Relaxed structures from a DFT study of diethyl sulfide adsorbed on amorphous SiO2 with 4.1 OH per nm²

They can include metastable forms and reference structures, such as a clean host or a free molecule. Learned potentials proposed many of the starting structures, and made any amorphous part.

A slab (C4H22O60SSi29), relaxed in r2SCAN+rVV10 with the first 34 atoms held:
116
Lattice="12.0481 0 0 -0.1842 12.0409 0 0 0 30" pbc="T T F"
H 6.495 8.504 6
H 1.397 2.37 6.221
H 5.891 4.253 6.189
H 11.44 11.547 6.236
O 0.269 11.59 6.618
O 0.771 2.226 6.933
O 8.161 3.645 7.092
H 10.634 4.226 7.212
Si 6.606 3.958 7.436
Si 6.571 8.685 7.449
Si 0.771 0.764 7.654
O 7.192 10.182 7.744
H 2.94 4.14 7.884
Si 9.444 3.98 8.027
O 5.941 2.668 8.148
O 7.549 7.546 8.092
O 5.076 8.57 8.086
O 2.237 0.405 8.21
O 6.488 5.182 8.481
O 9.145 0.083 8.704
O 11.695 0.874 8.784
O 9.067 5.368 8.81
O 3.884 10.753 8.875
O 9.703 2.679 8.951
Si 7.654 6.183 8.968
Si 7.948 10.878 9
Si 3.326 0.06 9.346
Si 10.2 1.178 9.301
Si 4.285 9.267 9.312
O 8.806 9.659 9.647
O 2.968 8.441 9.835
O 6.863 11.426 10.101
O 5.329 9.28 10.562
O 2.308 11.819 10.685
Si 3.019 4.296 9.327
O 3.028 5.892 9.453
O 4.471 1.163 9.66
Si 5.367 2.513 9.671
O 4.383 3.743 9.992
O 1.804 3.6 10.147
O 7.319 6.42 10.535
Si 2.857 7.018 10.566
O 6.524 2.618 10.816
O 10.348 1.095 10.902
Si 9.196 9.471 11.215
O 1.409 6.778 11.26
O 11.721 3.281 11.536
O 10.68 9.998 11.498
O 4.134 7.029 11.579
Si 1.286 3.315 11.656
O 9.002 7.956 11.714
Si 7.107 11.486 11.706
O 9.036 3.18 11.773
Si 10.446 2.365 11.912
Si 4.962 8.401 11.911
O 7.963 0.858 12.042
Si 7.607 2.43 12.015
Si 7.657 7.079 11.966
Si 2.004 0.282 12.138
O 8.175 10.354 12.101
O 1.942 1.921 12.211
O 0.328 11.791 12.373
O 6.406 7.991 12.494
O 1.685 4.573 12.639
Si 1.171 6.127 12.73
O 5.864 11.317 12.729
O 3.966 9.262 12.844
Si 11.415 10.582 12.813
O 7.944 6.039 13.163
O 11.706 6.16 13.32
O 2.761 11.633 13.27
O 10.724 1.839 13.402
O 0.226 9.325 13.359
O 7.131 2.754 13.528
O 1.962 7.179 13.699
O 10.349 11.234 13.867
Si 3.367 10.28 13.952
H 3.144 2.868 14.192
Si 1.166 8.458 14.36
Si 5.956 11.269 14.381
Si 10.32 0.708 14.488
H 8.026 10.428 14.584
Si 8.256 6.421 14.727
O 8.763 0.954 14.838
Si 11.205 6.593 14.829
O 9.708 7.168 14.761
Si 7.391 1.848 14.885
H 3.436 5.255 14.942
O 2.282 9.498 14.876
O 7.123 10.247 14.871
O 4.568 10.681 14.936
O 6.235 0.722 14.951
H 4.964 4.366 14.998
C 3.241 3.118 15.248
H 7.017 8.265 15.158
C 3.965 4.439 15.435
O 7.112 7.328 15.387
O 0.152 7.755 15.413
O 8.402 5.054 15.6
H 0.005 1.38 15.732
H 3.766 2.292 15.734
O 11.229 0.867 15.806
H 11.954 4.699 15.794
O 11.171 5.287 15.795
S 1.53 3.097 15.879
H 9.32 4.875 15.868
H 7.554 3.686 16.085
O 7.254 2.761 16.186
H 4.088 4.692 16.488
C 1.801 3.051 17.677
H 2.381 2.154 17.899
H 2.392 3.924 17.956
H 11.91 2.18 18.114
H 11.943 3.947 18.193
C 0.466 3.041 18.401
H 0.636 2.993 19.477

A slab (C4H22O60SSi29), relaxed in r2SCAN+rVV10 with the first 34 atoms held:
116
Lattice="12.0481 0 0 -0.1842 12.0409 0 0 0 30" pbc="T T F"
H 6.495 8.504 6
H 1.397 2.37 6.221
H 5.891 4.253 6.189
H 11.44 11.547 6.236
O 0.269 11.59 6.618
O 0.771 2.226 6.933
O 8.161 3.645 7.092
H 10.634 4.226 7.212
Si 6.606 3.958 7.436
Si 6.571 8.685 7.449
Si 0.771 0.764 7.654
O 7.192 10.182 7.744
H 2.94 4.14 7.884
Si 9.444 3.98 8.027
O 5.941 2.668 8.148
O 7.549 7.546 8.092
O 5.076 8.57 8.086
O 2.237 0.405 8.21
O 6.488 5.182 8.481
O 9.145 0.083 8.704
O 11.695 0.874 8.784
O 9.067 5.368 8.81
O 3.884 10.753 8.875
O 9.703 2.679 8.951
Si 7.654 6.183 8.968
Si 7.948 10.878 9
Si 3.326 0.06 9.346
Si 10.2 1.178 9.301
Si 4.285 9.267 9.312
O 8.806 9.659 9.647
O 2.968 8.441 9.835
O 6.863 11.426 10.101
O 5.329 9.28 10.562
O 2.308 11.819 10.685
Si 3.015 4.297 9.329
O 3.028 5.894 9.45
O 4.473 1.162 9.66
Si 5.365 2.514 9.668
O 4.38 3.741 9.992
O 1.799 3.608 10.155
O 7.328 6.422 10.537
Si 2.856 7.017 10.567
O 6.536 2.623 10.799
O 10.351 1.098 10.904
Si 9.201 9.477 11.213
O 1.412 6.771 11.266
O 10.684 10.015 11.483
O 11.733 3.271 11.571
O 4.139 7.025 11.575
Si 1.301 3.319 11.673
O 9.009 7.964 11.719
Si 7.107 11.489 11.705
O 9.044 3.177 11.791
Si 10.453 2.356 11.93
Si 4.967 8.397 11.909
O 7.959 0.862 12.044
Si 7.606 2.436 12.007
Si 7.666 7.081 11.967
Si 2.017 0.29 12.139
O 8.179 10.36 12.102
O 1.968 1.925 12.211
O 0.339 11.802 12.384
O 6.412 7.988 12.494
O 1.702 4.578 12.649
Si 1.185 6.129 12.745
O 5.865 11.315 12.726
O 3.976 9.251 12.85
Si 11.421 10.591 12.8
O 7.959 6.041 13.164
O 11.724 6.163 13.344
O 0.221 9.33 13.345
O 2.789 11.631 13.251
O 10.72 1.818 13.423
O 7.095 2.772 13.506
O 1.971 7.208 13.688
Si 3.378 10.281 13.946
O 10.342 11.227 13.854
Si 1.169 8.479 14.35
Si 5.954 11.275 14.378
Si 10.27 0.68 14.483
H 3.303 3.475 14.467
H 8.016 10.397 14.495
Si 8.278 6.418 14.725
O 8.724 0.995 14.819
O 9.728 7.158 14.768
O 6.203 0.733 14.939
Si 7.342 1.874 14.864
Si 11.234 6.605 14.853
O 2.275 9.527 14.867
O 7.136 10.267 14.867
O 4.576 10.669 14.939
H 3.828 6.105 14.978
H 1.16 2.357 15.072
H 2.476 1.184 15.163
H 7.037 8.26 15.161
O 7.131 7.324 15.39
O 0.165 7.787 15.418
C 3.101 3.213 15.508
C 2.079 2.098 15.603
O 8.425 5.047 15.595
O 11.178 0.711 15.818
H 9.324 4.901 15.931
O 11.231 5.322 15.852
H 4.042 2.929 15.985
C 3.828 5.85 16.039
H 7.538 3.704 16.065
H 0.073 4.994 16.08
O 7.217 2.786 16.168
H 4.757 5.324 16.269
S 2.471 4.683 16.365
H 11.014 1.389 16.475
H 1.824 1.882 16.642
H 4.461 7.809 16.655
H 2.715 7.568 16.764
C 3.683 7.086 16.907
H 3.776 6.833 17.963

A slab (C4H22O60SSi29), relaxed in r2SCAN+rVV10 with the first 34 atoms held:
116
Lattice="12.0481 0 0 -0.1842 12.0409 0 0 0 30" pbc="T T F"
H 6.495 8.504 6
H 1.397 2.37 6.221
H 5.891 4.253 6.189
H 11.44 11.547 6.236
O 0.269 11.59 6.618
O 0.771 2.226 6.933
O 8.161 3.645 7.092
H 10.634 4.226 7.212
Si 6.606 3.958 7.436
Si 6.571 8.685 7.449
Si 0.771 0.764 7.654
O 7.192 10.182 7.744
H 2.94 4.14 7.884
Si 9.444 3.98 8.027
O 5.941 2.668 8.148
O 7.549 7.546 8.092
O 5.076 8.57 8.086
O 2.237 0.405 8.21
O 6.488 5.182 8.481
O 9.145 0.083 8.704
O 11.695 0.874 8.784
O 9.067 5.368 8.81
O 3.884 10.753 8.875
O 9.703 2.679 8.951
Si 7.654 6.183 8.968
Si 7.948 10.878 9
Si 3.326 0.06 9.346
Si 10.2 1.178 9.301
Si 4.285 9.267 9.312
O 8.806 9.659 9.647
O 2.968 8.441 9.835
O 6.863 11.426 10.101
O 5.329 9.28 10.562
O 2.308 11.819 10.685
Si 3.018 4.294 9.327
O 3.016 5.89 9.456
O 4.471 1.164 9.66
Si 5.366 2.514 9.668
O 4.387 3.748 9.991
O 1.809 3.582 10.141
O 7.322 6.418 10.537
Si 2.847 7.018 10.568
O 6.531 2.618 10.806
O 10.352 1.097 10.902
Si 9.194 9.474 11.217
O 1.404 6.775 11.269
O 11.734 3.277 11.54
O 10.674 10.008 11.51
O 4.131 7.029 11.574
Si 1.302 3.311 11.658
O 8.999 7.96 11.716
Si 7.105 11.492 11.704
O 9.044 3.183 11.766
Si 10.455 2.369 11.909
Si 4.96 8.4 11.91
O 7.97 0.86 12.038
Si 7.615 2.432 12.001
Si 7.656 7.08 11.967
Si 2.009 0.284 12.141
O 8.169 10.356 12.105
O 1.957 1.919 12.217
O 0.329 11.797 12.373
O 6.404 7.99 12.494
O 1.706 4.573 12.624
Si 1.187 6.12 12.747
O 5.859 11.332 12.723
O 3.972 9.26 12.85
Si 11.415 10.595 12.821
O 7.944 6.046 13.17
O 11.725 6.139 13.347
O 2.763 11.624 13.268
O 10.722 1.844 13.403
O 0.216 9.341 13.382
O 7.131 2.762 13.509
O 1.969 7.209 13.681
H 4 5.508 13.774
O 10.353 11.249 13.884
H 5.392 4.438 13.977
Si 3.371 10.278 13.957
Si 1.17 8.465 14.361
Si 5.951 11.284 14.374
Si 10.298 0.727 14.481
H 3.311 3.177 14.511
C 4.576 4.94 14.502
H 8.009 10.405 14.456
Si 8.262 6.445 14.728
O 8.743 0.974 14.832
Si 11.216 6.59 14.843
O 9.721 7.175 14.75
O 6.219 0.737 14.944
Si 7.369 1.867 14.873
O 2.288 9.499 14.886
O 7.139 10.274 14.852
O 4.575 10.68 14.939
H 7.042 8.312 15.142
C 3.723 3.904 15.214
H 5.022 5.645 15.204
O 7.133 7.378 15.383
O 0.162 7.756 15.421
O 8.384 5.087 15.619
O 11.254 0.974 15.76
O 11.13 5.308 15.842
H 9.297 4.909 15.908
H 4.311 3.354 15.952
H 11.944 4.792 15.956
H 7.541 3.714 16.062
S 2.26 4.576 16.066
O 7.241 2.788 16.169
H 3.273 6.728 16.431
H 11.036 0.574 16.603
C 2.984 5.897 17.078
H 3.889 5.497 17.542
H 1.071 6.724 17.673
C 1.986 6.348 18.131
H 2.416 7.156 18.726
H 1.725 5.528 18.8

A slab (C4H22O60SSi29), relaxed in r2SCAN+rVV10 with the first 34 atoms held:
116
Lattice="12.0481 0 0 -0.1842 12.0409 0 0 0 30" pbc="T T F"
H 6.495 8.504 6
H 1.397 2.37 6.221
H 5.891 4.253 6.189
H 11.44 11.547 6.236
O 0.269 11.59 6.618
O 0.771 2.226 6.933
O 8.161 3.645 7.092
H 10.634 4.226 7.212
Si 6.606 3.958 7.436
Si 6.571 8.685 7.449
Si 0.771 0.764 7.654
O 7.192 10.182 7.744
H 2.94 4.14 7.884
Si 9.444 3.98 8.027
O 5.941 2.668 8.148
O 7.549 7.546 8.092
O 5.076 8.57 8.086
O 2.237 0.405 8.21
O 6.488 5.182 8.481
O 9.145 0.083 8.704
O 11.695 0.874 8.784
O 9.067 5.368 8.81
O 3.884 10.753 8.875
O 9.703 2.679 8.951
Si 7.654 6.183 8.968
Si 7.948 10.878 9
Si 3.326 0.06 9.346
Si 10.2 1.178 9.301
Si 4.285 9.267 9.312
O 8.806 9.659 9.647
O 2.968 8.441 9.835
O 6.863 11.426 10.101
O 5.329 9.28 10.562
O 2.308 11.819 10.685
Si 3.019 4.296 9.327
O 3.029 5.892 9.452
O 4.471 1.163 9.66
Si 5.367 2.512 9.67
O 4.382 3.742 9.992
O 1.801 3.601 10.144
O 7.321 6.42 10.536
Si 2.857 7.018 10.566
O 6.523 2.616 10.816
O 10.349 1.097 10.901
Si 9.196 9.472 11.215
O 1.408 6.778 11.257
O 11.718 3.285 11.535
O 10.679 10.002 11.5
O 4.134 7.028 11.578
Si 1.284 3.316 11.653
O 9.003 7.957 11.714
Si 7.107 11.487 11.706
O 9.032 3.182 11.771
Si 10.444 2.368 11.91
Si 4.963 8.4 11.911
O 7.965 0.857 12.043
Si 7.605 2.429 12.016
Si 7.66 7.079 11.967
Si 2.005 0.282 12.139
O 8.172 10.353 12.102
O 1.94 1.921 12.206
O 0.331 11.788 12.381
O 6.406 7.988 12.495
O 1.688 4.573 12.635
Si 1.174 6.128 12.728
O 5.864 11.32 12.729
O 3.969 9.262 12.845
Si 11.411 10.584 12.819
O 7.952 6.038 13.163
O 11.711 6.156 13.322
O 2.767 11.635 13.269
O 10.72 1.841 13.399
O 0.214 9.324 13.371
O 7.127 2.752 13.528
O 1.963 7.183 13.694
O 10.343 11.24 13.869
Si 3.369 10.28 13.951
H 3.181 2.97 14.109
Si 1.165 8.457 14.361
Si 5.957 11.267 14.381
Si 10.316 0.715 14.49
H 8.022 10.409 14.547
Si 8.266 6.41 14.728
O 8.763 0.968 14.848
Si 11.216 6.582 14.835
O 9.717 7.156 14.769
Si 7.385 1.851 14.888
O 2.28 9.501 14.873
O 7.127 10.245 14.866
O 4.569 10.68 14.938
O 6.234 0.719 14.954
H 4.987 4.402 15.059
H 3.452 5.283 15.065
C 3.27 3.128 15.183
H 7.02 8.249 15.164
O 7.12 7.314 15.393
O 0.161 7.745 15.419
C 3.983 4.431 15.49
H 3.799 2.265 15.592
O 8.411 5.038 15.593
H 0.03 1.363 15.68
O 11.237 0.884 15.8
S 1.551 3.054 15.788
H 11.972 4.691 15.801
O 11.186 5.273 15.797
H 9.328 4.858 15.864
H 7.548 3.685 16.091
O 7.232 2.765 16.188
H 4.095 4.591 16.563
H 3.278 1.225 17.482
H 1.612 0.639 17.587
C 1.779 2.796 17.575
C 2.3 1.414 17.927
H 0.785 2.96 17.998
H 2.428 3.588 17.952
H 2.408 1.324 19.01

A slab (C4H22O60SSi29), relaxed in r2SCAN+rVV10 with the first 34 atoms held:
116
Lattice="12.0481 0 0 -0.1842 12.0409 0 0 0 30" pbc="T T F"
H 6.495 8.504 6
H 1.397 2.37 6.221
H 5.891 4.253 6.189
H 11.44 11.547 6.236
O 0.269 11.59 6.618
O 0.771 2.226 6.933
O 8.161 3.645 7.092
H 10.634 4.226 7.212
Si 6.606 3.958 7.436
Si 6.571 8.685 7.449
Si 0.771 0.764 7.654
O 7.192 10.182 7.744
H 2.94 4.14 7.884
Si 9.444 3.98 8.027
O 5.941 2.668 8.148
O 7.549 7.546 8.092
O 5.076 8.57 8.086
O 2.237 0.405 8.21
O 6.488 5.182 8.481
O 9.145 0.083 8.704
O 11.695 0.874 8.784
O 9.067 5.368 8.81
O 3.884 10.753 8.875
O 9.703 2.679 8.951
Si 7.654 6.183 8.968
Si 7.948 10.878 9
Si 3.326 0.06 9.346
Si 10.2 1.178 9.301
Si 4.285 9.267 9.312
O 8.806 9.659 9.647
O 2.968 8.441 9.835
O 6.863 11.426 10.101
O 5.329 9.28 10.562
O 2.308 11.819 10.685
Si 3.017 4.29 9.327
O 3.009 5.886 9.455
O 4.471 1.165 9.66
Si 5.367 2.515 9.67
O 4.386 3.748 9.988
O 1.809 3.572 10.141
O 7.32 6.418 10.536
Si 2.848 7.017 10.565
O 6.53 2.623 10.81
O 10.35 1.095 10.902
Si 9.194 9.472 11.217
O 1.398 6.784 11.258
O 11.732 3.276 11.545
O 10.678 9.996 11.513
O 4.13 7.023 11.573
Si 1.301 3.301 11.657
O 8.997 7.959 11.715
Si 7.104 11.492 11.705
O 9.042 3.18 11.776
Si 10.452 2.365 11.913
Si 4.959 8.396 11.907
O 7.959 0.863 12.044
Si 7.607 2.438 12.014
Si 7.654 7.078 11.968
Si 2.01 0.274 12.144
O 8.175 10.362 12.103
O 1.947 1.909 12.222
O 0.335 11.774 12.382
O 6.403 7.991 12.49
O 1.709 4.571 12.616
Si 1.179 6.115 12.724
O 5.857 11.318 12.72
O 3.964 9.248 12.847
Si 11.416 10.575 12.828
O 7.939 6.045 13.169
O 11.722 6.115 13.34
O 2.766 11.614 13.27
O 10.727 1.835 13.405
O 0.207 9.313 13.394
O 7.126 2.771 13.521
O 1.965 7.175 13.686
O 10.356 11.236 13.889
Si 3.371 10.266 13.956
Si 1.171 8.439 14.368
Si 5.95 11.282 14.372
Si 10.296 0.716 14.48
H 3.972 4.504 14.462
H 8.023 10.447 14.486
Si 8.245 6.454 14.729
O 9.724 7.158 14.749
O 8.74 0.959 14.824
Si 11.208 6.566 14.836
O 6.215 0.737 14.932
Si 7.37 1.867 14.878
O 2.285 9.483 14.883
O 7.146 10.285 14.854
O 4.577 10.666 14.936
H 1.845 3.306 15.082
H 7.098 8.383 15.103
H 4.441 7.066 15.287
O 7.15 7.445 15.345
O 0.174 7.711 15.425
H 4.308 3.126 15.509
C 3.823 4.104 15.47
O 8.332 5.106 15.63
H 1.864 4.96 15.732
O 11.255 0.966 15.759
C 2.34 3.975 15.792
O 11.116 5.276 15.826
H 11.874 4.697 15.948
H 9.23 4.901 15.934
H 7.422 3.716 16.103
O 7.268 2.756 16.194
H 3.008 6.735 16.279
C 4.1 6.773 16.284
H 11.082 0.499 16.577
S 4.747 5.118 16.656
H 2.197 3.59 16.802
H 4.24 8.764 17.089
C 4.584 7.758 17.335
H 5.673 7.772 17.378
H 4.202 7.492 18.321

A slab (C4H22O60SSi29), relaxed in r2SCAN+rVV10 with the first 34 atoms held:
116
Lattice="12.0481 0 0 -0.1842 12.0409 0 0 0 30" pbc="T T F"
H 6.495 8.504 6
H 1.397 2.37 6.221
H 5.891 4.253 6.189
H 11.44 11.547 6.236
O 0.269 11.59 6.618
O 0.771 2.226 6.933
O 8.161 3.645 7.092
H 10.634 4.226 7.212
Si 6.606 3.958 7.436
Si 6.571 8.685 7.449
Si 0.771 0.764 7.654
O 7.192 10.182 7.744
H 2.94 4.14 7.884
Si 9.444 3.98 8.027
O 5.941 2.668 8.148
O 7.549 7.546 8.092
O 5.076 8.57 8.086
O 2.237 0.405 8.21
O 6.488 5.182 8.481
O 9.145 0.083 8.704
O 11.695 0.874 8.784
O 9.067 5.368 8.81
O 3.884 10.753 8.875
O 9.703 2.679 8.951
Si 7.654 6.183 8.968
Si 7.948 10.878 9
Si 3.326 0.06 9.346
Si 10.2 1.178 9.301
Si 4.285 9.267 9.312
O 8.806 9.659 9.647
O 2.968 8.441 9.835
O 6.863 11.426 10.101
O 5.329 9.28 10.562
O 2.308 11.819 10.685
Si 3.017 4.297 9.33
O 3.026 5.894 9.452
O 4.472 1.163 9.66
Si 5.366 2.513 9.668
O 4.382 3.743 9.991
O 1.804 3.607 10.159
O 7.319 6.422 10.534
Si 2.855 7.018 10.568
O 6.533 2.618 10.803
O 10.345 1.093 10.903
Si 9.198 9.472 11.214
O 1.41 6.777 11.265
O 10.681 10.004 11.495
O 11.728 3.269 11.554
O 4.136 7.026 11.576
Si 1.294 3.317 11.671
O 9 7.959 11.715
Si 7.106 11.487 11.704
O 9.041 3.175 11.786
Si 10.45 2.356 11.923
Si 4.962 8.4 11.91
Si 7.605 2.433 12.01
Si 7.656 7.08 11.965
Si 2.012 0.286 12.14
O 7.957 0.859 12.052
O 8.179 10.359 12.104
O 1.959 1.922 12.213
O 0.332 11.8 12.37
O 6.407 7.995 12.494
O 1.682 4.577 12.653
Si 1.165 6.13 12.737
O 5.86 11.308 12.721
O 3.963 9.255 12.844
Si 11.423 10.589 12.805
O 7.936 6.034 13.158
O 11.698 6.177 13.319
O 2.766 11.627 13.269
O 10.725 1.82 13.413
O 0.234 9.334 13.351
O 7.103 2.768 13.511
O 1.958 7.183 13.703
O 10.358 11.235 13.868
Si 3.368 10.274 13.952
Si 1.164 8.464 14.359
Si 5.956 11.264 14.372
Si 10.285 0.694 14.486
H 8.01 10.365 14.464
H 2.646 2.832 14.672
Si 8.25 6.419 14.72
O 9.692 7.181 14.741
O 8.744 1.004 14.841
Si 11.192 6.606 14.829
O 6.223 0.72 14.934
Si 7.352 1.871 14.87
O 2.281 9.5 14.88
O 7.136 10.253 14.857
O 4.575 10.666 14.934
H 3.347 5.273 14.963
H 7.008 8.256 15.165
O 7.096 7.316 15.382
O 0.138 7.773 15.409
H 1.332 2.073 15.565
O 8.41 5.052 15.591
C 2.297 2.573 15.674
O 11.212 0.776 15.811
O 11.153 5.312 15.804
H 3.475 0.78 15.853
H 9.326 4.901 15.886
H -0.022 4.891 16.003
C 3.391 5.123 16.043
H 7.531 3.704 16.07
O 7.212 2.783 16.172
H 4.284 4.539 16.274
C 3.289 1.696 16.415
H 4.225 7.065 16.423
H 10.905 1.307 16.547
H 4.251 2.192 16.546
S 1.949 4.131 16.547
H 2.471 6.992 16.641
C 3.404 6.445 16.786
H 2.906 1.426 17.399
H 3.536 6.292 17.858
